Relaxed structures: Al0.1875Ga0.8125N/Al0.375Ga0.625N on Al0.1875Ga0.8125N(0001)

Each layer is strained to the substrate's lattice, and an alloy is one quasirandom cell.

Bulk Al0.375Ga0.625N, strained in its (0001) plane (6 Al, 10 Ga and 16 N atoms), relaxed in r2SCAN+rVV10:
32
Lattice="6.334 0 0 -3.167 5.4854 0 0 0 10.1953" pbc="T T T"
N 1.545 0.932 0.62
N 4.789 0.93 0.61
N 3.164 3.663 0.588
N 0.002 3.618 0.661
Ga 3.169 1.829 1.23
Al -0.002 1.825 1.252
Ga -1.587 4.571 1.256
Ga 1.586 4.574 1.258
N 3.17 1.831 3.18
N -0.003 1.868 3.157
N -1.552 4.549 3.214
N 1.55 4.552 3.208
Ga 1.578 0.919 3.802
Ga 4.755 0.916 3.814
Al 0.002 3.651 3.809
Ga 3.164 3.657 3.825
N 1.585 0.917 5.747
N 0.036 3.674 5.718
N 4.75 0.876 5.769
N 3.133 3.673 5.779
Ga -0.001 1.832 6.375
Ga 3.168 1.826 6.396
Ga -1.577 4.569 6.372
Al 1.579 4.57 6.371
N 0.001 1.79 8.325
N -1.613 4.592 8.329
N 1.614 4.592 8.274
N 3.167 1.825 8.361
Al 1.58 0.915 8.918
Al 4.754 0.909 8.907
Ga 0.005 3.657 8.912
Al 3.162 3.662 8.894

A superlattice of the two layers (14 Al, 34 Ga and 48 N atoms), relaxed in r2SCAN:
96
Lattice="6.334 0 0 -3.167 5.4854 0 0 0 30.7324" pbc="T T T"
N -0.001 3.612 0.613
N 1.584 0.954 0.691
N 4.749 0.954 0.693
N 3.167 3.613 0.67
Al 0 1.832 1.266
Al 3.166 1.828 1.283
Ga -1.579 4.565 1.273
Ga 1.578 4.564 1.274
N 0 1.831 3.155
N 3.166 1.868 3.179
N -1.616 4.549 3.228
N 1.615 4.549 3.228
Ga 1.583 0.919 3.821
Ga 4.75 0.919 3.821
Al 3.166 3.65 3.825
Ga -0.001 3.65 3.837
N 3.166 3.654 5.724
N 1.582 0.915 5.774
N 4.751 0.915 5.774
N -0.001 3.653 5.786
Ga -0.001 1.825 6.42
Ga 3.167 1.833 6.405
Ga -1.591 4.569 6.406
Ga 1.59 4.569 6.406
N 0 1.825 8.371
N 3.167 1.828 8.358
N -1.587 4.573 8.366
N 1.586 4.573 8.366
Ga 1.586 0.916 9.014
Ga 4.747 0.916 9.014
Ga 0 3.657 9.004
Ga 3.167 3.653 9.008
N 1.587 0.953 10.981
N 4.747 0.953 10.981
N 0 3.619 10.96
N 3.167 3.614 10.959
Al 0 1.825 11.56
Al 3.167 1.827 11.579
Ga -1.585 4.571 11.579
Ga 1.585 4.571 11.579
N 0 1.826 13.447
N 3.167 1.866 13.481
N -1.617 4.552 13.534
N 1.616 4.552 13.534
Ga 1.579 0.921 14.13
Ga 4.754 0.921 14.128
Ga 0 3.645 14.132
Al 3.167 3.65 14.124
N 3.168 3.656 16.016
N 1.545 0.936 16.091
N 4.789 0.936 16.087
N 0 3.612 16.084
Al -0.001 1.832 16.707
Ga 3.168 1.834 16.689
Ga -1.586 4.565 16.694
Ga 1.586 4.566 16.69
N 3.17 1.833 18.634
N -0.002 1.872 18.607
N 1.55 4.551 18.645
N -1.551 4.548 18.655
Ga 1.578 0.918 19.25
Ga 4.756 0.914 19.259
Al 0.003 3.654 19.258
Ga 3.164 3.661 19.273
N 1.585 0.918 21.194
N 4.751 0.876 21.215
N 0.037 3.677 21.165
N 3.133 3.676 21.227
Ga 0 1.835 21.822
Ga 3.169 1.828 21.841
Ga -1.577 4.57 21.822
Al 1.58 4.572 21.821
N 1.615 4.593 23.721
N 0.001 1.792 23.771
N 3.167 1.827 23.806
N -1.613 4.594 23.778
Al 3.162 3.663 24.344
Al 1.581 0.917 24.364
Al 4.755 0.91 24.353
Ga 0.006 3.659 24.364
N 4.789 0.931 26.25
N 3.164 3.664 26.233
N 1.545 0.935 26.257
N 0.002 3.62 26.307
Al -0.001 1.825 26.893
Ga 3.168 1.828 26.873
Ga -1.587 4.577 26.898
Ga 1.586 4.578 26.905
N 3.167 1.826 28.819
N -0.001 1.865 28.794
N -1.551 4.556 28.855
N 1.55 4.556 28.859
Al -0.001 3.648 29.446
Ga 1.578 0.921 29.461
Ga 4.755 0.922 29.464
Ga 3.167 3.655 29.46

A superlattice of the two layers (12 Al, 36 Ga and 48 N atoms), relaxed in r2SCAN:
96
Lattice="6.334 0 0 -3.167 5.4854 0 0 0 30.7324" pbc="T T T"
N 1.616 4.548 0.612
N 0 1.832 0.652
N 3.168 1.868 0.674
N -1.615 4.549 0.668
Ga 1.585 0.912 1.279
Ga 4.75 0.904 1.271
Ga 0.007 3.663 1.279
Al 3.161 3.661 1.267
N 1.582 0.914 3.226
N 4.751 0.911 3.221
N 0.002 3.66 3.229
N 3.163 3.662 3.166
Ga 3.167 1.837 3.843
Ga -0.001 1.828 3.859
Ga -1.591 4.569 3.852
Ga 1.59 4.57 3.86
N -0.001 1.827 5.809
N 3.167 1.83 5.796
N -1.586 4.573 5.809
N 1.585 4.573 5.814
Ga -0.001 3.656 6.446
Ga 3.167 3.653 6.448
Ga 1.586 0.918 6.452
Ga 4.747 0.919 6.454
N 1.586 0.953 8.417
N 4.747 0.953 8.419
N -0.001 3.618 8.399
N 3.167 3.614 8.394
Al 0 1.825 8.998
Al 3.166 1.828 9.013
Ga -1.587 4.57 9.013
Ga 1.586 4.57 9.013
N 0 1.825 10.885
N 3.166 1.868 10.911
N 1.618 4.55 10.963
N -1.619 4.55 10.963
Ga 1.582 0.918 11.557
Ga 4.751 0.919 11.554
Ga -0.001 3.648 11.558
Al 3.167 3.649 11.557
N 1.581 0.914 13.51
N 4.753 0.914 13.505
N -0.001 3.652 13.502
N 3.167 3.655 13.453
Ga -0.002 1.831 14.149
Ga 3.168 1.835 14.129
Ga -1.588 4.563 14.134
Ga 1.587 4.564 14.13
N 3.17 1.832 16.074
N -0.002 1.869 16.104
N -1.551 4.545 16.095
N 1.55 4.548 16.086
Ga 1.585 0.912 16.7
Ga 4.75 0.908 16.71
Al 0.003 3.659 16.71
Ga 3.164 3.658 16.716
N 1.588 0.915 18.641
N 0.037 3.679 18.613
N 4.748 0.874 18.662
N 3.132 3.675 18.669
Ga 0 1.833 19.262
Ga 3.169 1.827 19.289
Ga -1.578 4.569 19.268
Al 1.58 4.57 19.267
N 0.001 1.79 21.21
N 3.167 1.826 21.249
N -1.614 4.593 21.22
N 1.615 4.592 21.164
Al 1.58 0.916 21.806
Al 4.755 0.91 21.793
Ga 0.005 3.657 21.801
Al 3.162 3.662 21.783
N 1.545 0.935 23.698
N 4.79 0.932 23.687
N 0.002 3.618 23.74
N 3.164 3.663 23.667
Al -0.002 1.826 24.331
Ga 3.169 1.83 24.312
Ga -1.587 4.573 24.332
Ga 1.586 4.576 24.332
N -0.003 1.869 26.232
N 3.17 1.831 26.258
N -1.551 4.551 26.284
N 1.55 4.554 26.278
Ga 1.578 0.918 26.88
Ga 4.756 0.915 26.89
Al 0.003 3.654 26.881
Ga 3.164 3.661 26.893
N 1.584 0.915 28.823
N 4.751 0.875 28.844
N 0.037 3.678 28.784
N 3.132 3.678 28.84
Ga -0.001 1.838 29.442
Ga -1.578 4.565 29.445
Al 1.58 4.567 29.442
Ga 3.169 1.833 29.456
